Relaxed structures: Pnma PtSi(101) on C2/m CuAl(11-2)

5 cells of PtSi(101) on 3 of CuAl(11-2), with [10-1] along [132]; the film is strained by +4.9% and +4.5% in the plane and −3.8% along its normal. The learned potential PET-MAD placed the film on the substrate, for up to three pairs of terminations. DFT then relaxed up to 6 Å on each side of the interface, with the rest of the substrate held and the rest of the film rigid, and the same atoms of each slab alone.

The interface (Al75Cu75Pt60Si60), relaxed in r2SCAN+rVV10:
270
Lattice="0.0101 8.5358 0 -18.9067 0 0 0 0 36" pbc="T T F"
Cu -17.044 1.138 6.532
Cu -10.741 1.138 6.532
Cu -4.439 1.138 6.532
Al -17.198 3.488 6.911
Al -10.896 3.488 6.911
Al -4.593 3.488 6.911
Al -17.649 7.365 6.867
Al -11.347 7.365 6.867
Al -5.045 7.365 6.867
Al -15.142 8.29 6.863
Al -8.84 8.29 6.863
Al -2.538 8.29 6.863
Cu -15.699 5.741 6.968
Cu -9.396 5.741 6.968
Cu -3.094 5.741 6.968
Cu -14.96 2.247 7.243
Cu -8.658 2.247 7.243
Cu -2.356 2.247 7.243
Al -13.614 4.324 7.318
Al -7.312 4.324 7.318
Al -1.01 4.324 7.318
Al -12.823 1.038 7.664
Al -6.521 1.038 7.664
Al -0.219 1.038 7.664
Cu -13.572 6.806 7.806
Cu -7.27 6.806 7.806
Cu -0.968 6.806 7.806
Cu -17.866 5.389 8.279
Cu -11.564 5.389 8.279
Cu -5.262 5.389 8.279
Cu -15.788 4.082 8.914
Cu -9.486 4.082 8.914
Cu -3.184 4.082 8.914
Al -16.546 1.5 9.003
Al -10.244 1.5 9.003
Al -3.941 1.5 9.003
Al -15.803 6.582 9.271
Al -9.501 6.582 9.271
Al -3.199 6.582 9.271
Cu -14.418 0.141 9.409
Cu -8.116 0.141 9.409
Cu -1.814 0.141 9.409
Al -14.021 2.647 9.571
Al -7.719 2.647 9.571
Al -1.416 2.647 9.571
Cu -13.597 5.143 9.781
Cu -7.295 5.143 9.781
Cu -0.993 5.143 9.781
Al -18.523 7.286 9.83
Al -12.22 7.286 9.83
Al -5.918 7.286 9.83
Al -17.78 3.74 10.234
Al -11.478 3.74 10.234
Al -5.176 3.74 10.234
Cu -18.576 1.224 10.318
Cu -12.274 1.224 10.318
Cu -5.972 1.224 10.318
Cu -16.514 8.35 10.864
Cu -10.212 8.35 10.864
Cu -3.909 8.35 10.864
Al -15.268 4.455 11.414
Al -8.966 4.455 11.414
Al -2.664 4.455 11.414
Cu -14.475 6.975 11.386
Cu -8.173 6.975 11.386
Cu -1.871 6.975 11.386
Al -14.5 0.922 11.803
Al -8.198 0.922 11.803
Al -1.896 0.922 11.803
Cu -13.142 3.048 11.927
Cu -6.839 3.048 11.927
Cu -0.537 3.048 11.927
Al -12.711 5.558 12.09
Al -6.409 5.558 12.09
Al -0.107 5.558 12.09
Cu -18.583 8.068 12.253
Cu -12.281 8.068 12.253
Cu -5.978 8.068 12.253
Al -17.234 1.658 12.376
Al -10.932 1.658 12.376
Al -4.63 1.658 12.376
Cu -17.239 4.144 12.793
Cu -10.937 4.144 12.793
Cu -4.635 4.144 12.793
Al -16.456 6.661 12.765
Al -10.154 6.661 12.765
Al -3.852 6.661 12.765
Cu -8.891 2.746 13.348
Cu -15.208 2.756 13.319
Cu -2.625 2.746 13.363
Cu -13.184 1.337 13.851
Cu -6.86 1.325 13.896
Cu -0.589 1.348 13.899
Al -13.972 7.378 13.924
Al -1.364 7.389 13.926
Al -7.658 7.339 13.974
Al -13.212 3.843 14.284
Al -6.883 3.842 14.341
Al -0.607 3.855 14.295
Cu -18.133 6.03 14.419
Cu -11.82 5.988 14.402
Cu -5.524 5.984 14.495
Al -11.4 8.434 14.597
Al -17.701 8.494 14.644
Cu -17.254 2.467 14.732
Cu -10.919 2.374 14.75
Cu -4.702 2.437 14.777
Al -15.866 4.632 14.825
Al -9.591 4.526 14.935
Al -5.194 8.454 14.923
Al -3.297 4.507 15.006
Al -8.831 1.011 15.315
Al -2.603 1.035 15.306
Al -15.189 1.062 15.262
Cu -3.295 7.006 15.316
Cu -9.641 7 15.374
Cu -15.915 7.11 15.365
Cu -13.83 5.746 15.823
Cu -1.246 5.729 15.838
Cu -7.601 5.645 15.915
Al -12.761 1.734 16.247
Cu -11.782 4.226 16.188
Cu -18.105 4.323 16.257
Al -18.888 1.721 16.381
Cu -5.478 4.228 16.444
Al -6.464 1.939 16.454
Cu -10.601 0.374 16.853
Al -18.071 6.752 16.937
Al -11.841 6.677 16.962
Cu -4.023 0.085 17.124
Cu -16.781 0.418 17.077
Al -16.387 2.938 17.09
Al -5.495 6.596 17.122
Cu -15.893 5.371 17.164
Al -1.298 3.792 17.396
Cu -9.828 5.075 17.399
Cu -3.298 5.256 17.365
Al -13.831 3.954 17.531
Al -14.583 7.521 17.526
Al -3.899 2.653 17.556
Al -8.7 7.401 17.639
Cu -1.946 1.273 17.663
Al -1.797 7.352 17.655
Cu -8.486 1.304 17.789
Cu -14.653 1.513 17.831
Al -10.9 2.672 17.866
Cu -6.26 0.173 18.011
Al -7.463 4.405 18.007
Cu -12.581 0.262 18.163
Cu -18.791 0.314 18.476
Si -17.158 4.625 19.001
Pt -5.93 2.641 19.105
Pt -3.746 6.879 19.348
Pt -16.977 2.195 19.425
Pt -11.084 6.956 19.38
Pt -9.1 3.021 19.519
Pt -18.524 6.5 19.487
Pt -7.078 6.736 19.469
Pt -13.038 2.68 19.588
Pt -2.028 2.889 19.61
Si -5.365 5.042 19.56
Si -13.149 5.341 19.618
Si -1.751 5.335 19.557
Pt -15.522 6.354 19.584
Si -9.203 5.474 19.68
Si -9.281 0.345 20.035
Si -1.956 0.393 19.985
Si -16.899 8.418 20.141
Si -5.617 0.266 20.23
Si -13.084 0.315 20.348
Si -18.895 2.325 20.848
Si -3.976 2.382 20.849
Si -15.068 2.265 20.858
Si -11.048 2.485 20.896
Si -7.381 2.355 21.017
Si -3.588 5.933 21.639
Si -11.081 6.027 21.641
Pt -0.122 8.393 21.574
Si -7.291 5.935 21.737
Pt -15.004 8.3 21.715
Pt -3.724 8.448 21.714
Pt -5.345 4.183 21.848
Si -18.625 5.836 21.761
Si -14.832 5.785 21.777
Pt -11.179 8.504 21.795
Pt -7.495 8.47 21.774
Pt -16.639 4.167 21.866
Pt -12.77 4.3 21.864
Pt -1.618 4.325 21.881
Pt -9.187 4.362 21.895
Pt -18.631 2.322 23.23
Pt -14.799 2.32 23.258
Pt -3.519 2.34 23.287
Pt -11.012 2.396 23.3
Pt -7.247 2.397 23.34
Pt -1.791 6.746 23.34
Pt -16.913 6.763 23.348
Si -16.782 0.721 23.423
Si -1.686 0.713 23.41
Pt -13.096 6.74 23.356
Pt -9.306 6.783 23.359
Pt -5.561 6.763 23.356
Si -12.984 0.711 23.451
Si -9.218 0.736 23.476
Si -5.436 0.709 23.476
Si -16.86 4.212 24.19
Si -13.079 4.212 24.19
Si -9.298 4.212 24.19
Si -5.517 4.212 24.19
Si -1.735 4.212 24.19
Si -18.748 6.417 24.852
Si -14.967 6.417 24.852
Si -11.186 6.417 24.852
Si -7.404 6.417 24.852
Si -3.623 6.417 24.852
Si -18.751 1.402 25.625
Si -14.969 1.402 25.625
Si -11.188 1.402 25.625
Si -7.407 1.402 25.625
Si -3.625 1.402 25.625
Pt -18.752 3.907 25.687
Pt -14.971 3.907 25.687
Pt -11.19 3.907 25.687
Pt -7.408 3.907 25.687
Pt -3.627 3.907 25.687
Pt -16.852 8.264 25.755
Pt -13.071 8.264 25.755
Pt -9.289 8.264 25.755
Pt -5.508 8.264 25.755
Pt -1.727 8.264 25.755
Pt -16.86 2.223 27.224
Pt -13.079 2.223 27.224
Pt -9.297 2.223 27.224
Pt -5.516 2.223 27.224
Pt -1.735 2.223 27.224
Pt -18.753 6.338 27.175
Pt -14.971 6.338 27.175
Pt -11.19 6.338 27.175
Pt -7.408 6.338 27.175
Pt -3.627 6.338 27.175
Si -16.859 4.775 27.358
Si -13.078 4.775 27.358
Si -9.296 4.775 27.358
Si -5.515 4.775 27.358
Si -1.734 4.775 27.358
Si -16.849 8.437 28.147
Si -13.068 8.437 28.147
Si -9.286 8.437 28.147
Si -5.505 8.437 28.147
Si -1.724 8.437 28.147
Si -18.748 1.993 28.958
Si -14.966 1.993 28.958
Si -11.185 1.993 28.958
Si -7.404 1.993 28.958
Si -3.622 1.993 28.958
Pt -18.742 8.038 29.404
Pt -14.961 8.038 29.404
Pt -11.179 8.038 29.404
Pt -7.398 8.038 29.404
Pt -3.617 8.038 29.404
Pt -16.876 3.923 29.499
Pt -13.095 3.923 29.499
Pt -9.313 3.923 29.499
Pt -5.532 3.923 29.499
Pt -1.751 3.923 29.499
Si -18.76 5.459 29.566
Si -14.979 5.459 29.566
Si -11.198 5.459 29.566
Si -7.416 5.459 29.566
Si -3.635 5.459 29.566
